Relaxed crystal structures

InVTe3 (P21/m), relaxed in r2SCAN+rVV10:
{"group": "P2_1/m", "cell": {"a": 6.771, "b": 4.167, "c": 11.122, "beta": 107.51}, "sites": [["In", "2e", 0.1862, 0.25, 0.1209], ["V", "2e", 0.7986, 0.25, 0.4986], ["Te", "2e", 0.1728, 0.25, 0.6617], ["Te", "2e", 0.3524, 0.25, 0.3797], ["Te", "2e", 0.7434, 0.25, 0.0321]]}

InVTe3 (C2/m), relaxed in r2SCAN+rVV10:
{"group": "C2/m", "cell": {"a": 17.776, "b": 4.297, "c": 8.092, "beta": 101.37}, "sites": [["In", "4i", 0.0878, 0, 0.8076], ["V", "4i", 0.17, 0.5, 0.3212], ["Te", "4i", 0.1889, 0, 0.117], ["Te", "4i", 0.1716, 0, 0.5482], ["Te", "4i", 0.0143, 0.5, 0.2277]]}

InVTe3 (Pnma), relaxed in r2SCAN+rVV10:
{"group": "Pnma", "cell": {"a": 21.005, "b": 4.222, "c": 6.657}, "sites": [["In", "4c", 0.3046, 0.25, 0.3829], ["V", "4c", 0.5006, 0.25, 0.7968], ["Te", "4c", 0.5794, 0.25, 0.1014], ["Te", "4c", 0.4372, 0.25, 0.4113], ["Te", "4c", 0.2801, 0.25, 0.9509]]}

InVTe3 (R-3m), relaxed in r2SCAN+rVV10:
{"group": "R-3m", "cell": {"a": 4.304, "c": 59.2}, "sites": [["In", "6c", 0, 0, 0.7817], ["V", "6c", 0, 0, 0.3788], ["Te", "6c", 0, 0, 0.0239], ["Te", "6c", 0, 0, 0.7356], ["Te", "6c", 0, 0, 0.1381]]}

InVTe3 (P21/m), relaxed in r2SCAN+rVV10:
{"group": "P2_1/m", "cell": {"a": 6.769, "b": 4.164, "c": 10.674, "beta": 93.36}, "sites": [["In", "2e", 0.3917, 0.25, 0.6224], ["V", "2e", 0.7987, 0.25, 0.9975], ["Te", "2e", 0.1054, 0.25, 0.1618], ["Te", "2e", 0.3998, 0.25, 0.8809], ["Te", "2e", 0.7769, 0.25, 0.5254]]}

InVTe3 (P21/m), relaxed in r2SCAN+rVV10:
{"group": "P2_1/m", "cell": {"a": 7.076, "b": 4.183, "c": 20.695, "beta": 89.88}, "sites": [["In", "2e", 0.4169, 0.25, 0.3409], ["In", "2e", 0.9196, 0.75, 0.353], ["V", "2e", 0.7802, 0.25, 0.143], ["V", "2e", 0.2244, 0.75, 0.1453], ["Te", "2e", 0.0928, 0.25, 0.0686], ["Te", "2e", 0.5905, 0.75, 0.0808], ["Te", "2e", 0.4174, 0.25, 0.2081], ["Te", "2e", 0.9089, 0.75, 0.2205], ["Te", "2e", 0.09, 0.25, 0.4199], ["Te", "2e", 0.5724, 0.75, 0.4153]]}

InVTe3 (C2/c), relaxed in r2SCAN+rVV10:
{"group": "C2/c", "cell": {"a": 21.094, "b": 7.935, "c": 7.272, "beta": 99.27}, "sites": [["In", "8f", 0.1965, 0.4329, 0.0103], ["V", "4e", 0, 0.9252, 0.25], ["V", "4e", 0, 0.3501, 0.25], ["Te", "8f", 0.0769, 0.8663, 0.97], ["Te", "8f", 0.0644, 0.3702, 0.9394], ["Te", "8f", 0.2191, 0.1292, 0.2403]]}

InVTe3 (P21/m), relaxed in r2SCAN+rVV10:
{"group": "P2_1/m", "cell": {"a": 7.235, "b": 4.195, "c": 20.276, "beta": 89.98}, "sites": [["V", "2e", 0.7868, 0.25, 0], ["V", "2e", 0.751, 0.25, 0.5002], ["In", "2e", 0.0838, 0.25, 0.2946], ["In", "2e", 0.5833, 0.75, 0.2962], ["Te", "2e", 0.0824, 0.25, 0.078], ["Te", "2e", 0.5852, 0.75, 0.0587], ["Te", "2e", 0.4199, 0.25, 0.2252], ["Te", "2e", 0.9155, 0.75, 0.2252], ["Te", "2e", 0.0843, 0.25, 0.43], ["Te", "2e", 0.5842, 0.75, 0.4311]]}

InVTe3 (Pc), relaxed in r2SCAN+rVV10:
{"group": "Pn", "cell": {"a": 4.29, "b": 79.274, "c": 7.163, "beta": 90.17}, "sites": [["V", "2a", 0.5009, 0.017, 0.4981], ["V", "2a", -0.001, 0.0515, -0.0019], ["V", "2a", 0.508, 0.0857, 0.4958], ["V", "2a", 0, 0.1203, 0], ["Te", "2a", 0.5007, 0.0032, 0.8699], ["Te", "2a", 0.5, 0.0312, 0.1234], ["Te", "2a", 0.0015, 0.0375, 0.6231], ["Te", "2a", 0.005, 0.0655, 0.3691], ["Te", "2a", 0.4967, 0.072, 0.8693], ["Te", "2a", 0.5006, 0.0997, 0.1231], ["Te", "2a", 0.0136, 0.1062, 0.6236], ["Te", "2a", -0.1071, 0.1328, 0.3726], ["Te", "2a", 0.4913, 0.1407, 0.8755], ["In", "2a", 0.1748, 0.1613, 0.5587], ["In", "2a", 0.5575, 0.1725, 1.0288], ["Te", "2a", 0.0588, 0.1876, 0.8402], ["Te", "2a", 0.6384, 0.1816, 0.3933], ["Te", "2a", 0.0866, 0.2283, 0.4989], ["Te", "2a", 0.5832, 0.2284, 1.0027], ["In", "2a", 0.0826, 0.246, 0.8388], ["In", "2a", 0.5857, 0.2463, 0.3403], ["Te", "2a", 0.0843, 0.2805, 0.8356], ["Te", "2a", 0.5848, 0.2807, 0.3356], ["V", "2a", 0.084, 0.2982, 0.1733], ["V", "2a", 0.5839, 0.2981, 0.6737], ["Te", "2a", 0.0834, 0.3157, 0.5116], ["Te", "2a", 0.5834, 0.3157, 1.0113], ["In", "2a", 0.0838, 0.3501, 0.5076], ["In", "2a", 0.5837, 0.3501, 1.0073], ["Te", "2a", 0.083, 0.368, 0.8462], ["Te", "2a", 0.5831, 0.368, 0.3462], ["Te", "2a", 0.0843, 0.4108, 0.5011], ["Te", "2a", 0.5843, 0.4108, 1.0011], ["In", "2a", 0.0836, 0.4287, 0.8399], ["In", "2a", 0.5836, 0.4287, 0.3399], ["Te", "2a", 0.0842, 0.4632, 0.8343], ["Te", "2a", 0.5842, 0.4632, 0.3343], ["V", "2a", 0.0836, 0.4807, 0.1723], ["V", "2a", 0.5836, 0.4807, 0.6723], ["Te", "2a", 0.0832, 0.5, 0.5121]]}

InVTe3 (P21/m), relaxed in HSE06+D3:
{"group": "P2_1/m", "cell": {"a": 6.522, "b": 4.108, "c": 10.748, "beta": 105.09}, "sites": [["In", "2e", 0.1959, 0.25, 0.1178], ["V", "2e", 0.8006, 0.25, 0.4982], ["Te", "2e", 0.1694, 0.25, 0.6664], ["Te", "2e", 0.3585, 0.25, 0.378], ["Te", "2e", 0.7445, 0.25, 0.0445]]}

InVTe3 (R-3m), relaxed in HSE06+D3:
{"group": "R-3m", "cell": {"a": 4.256, "c": 57.67}, "sites": [["In", "6c", 0, 0, 0.7827], ["V", "6c", 0, 0, 0.3792], ["Te", "6c", 0, 0, 0.0237], ["Te", "6c", 0, 0, 0.7361], ["Te", "6c", 0, 0, 0.1395]]}
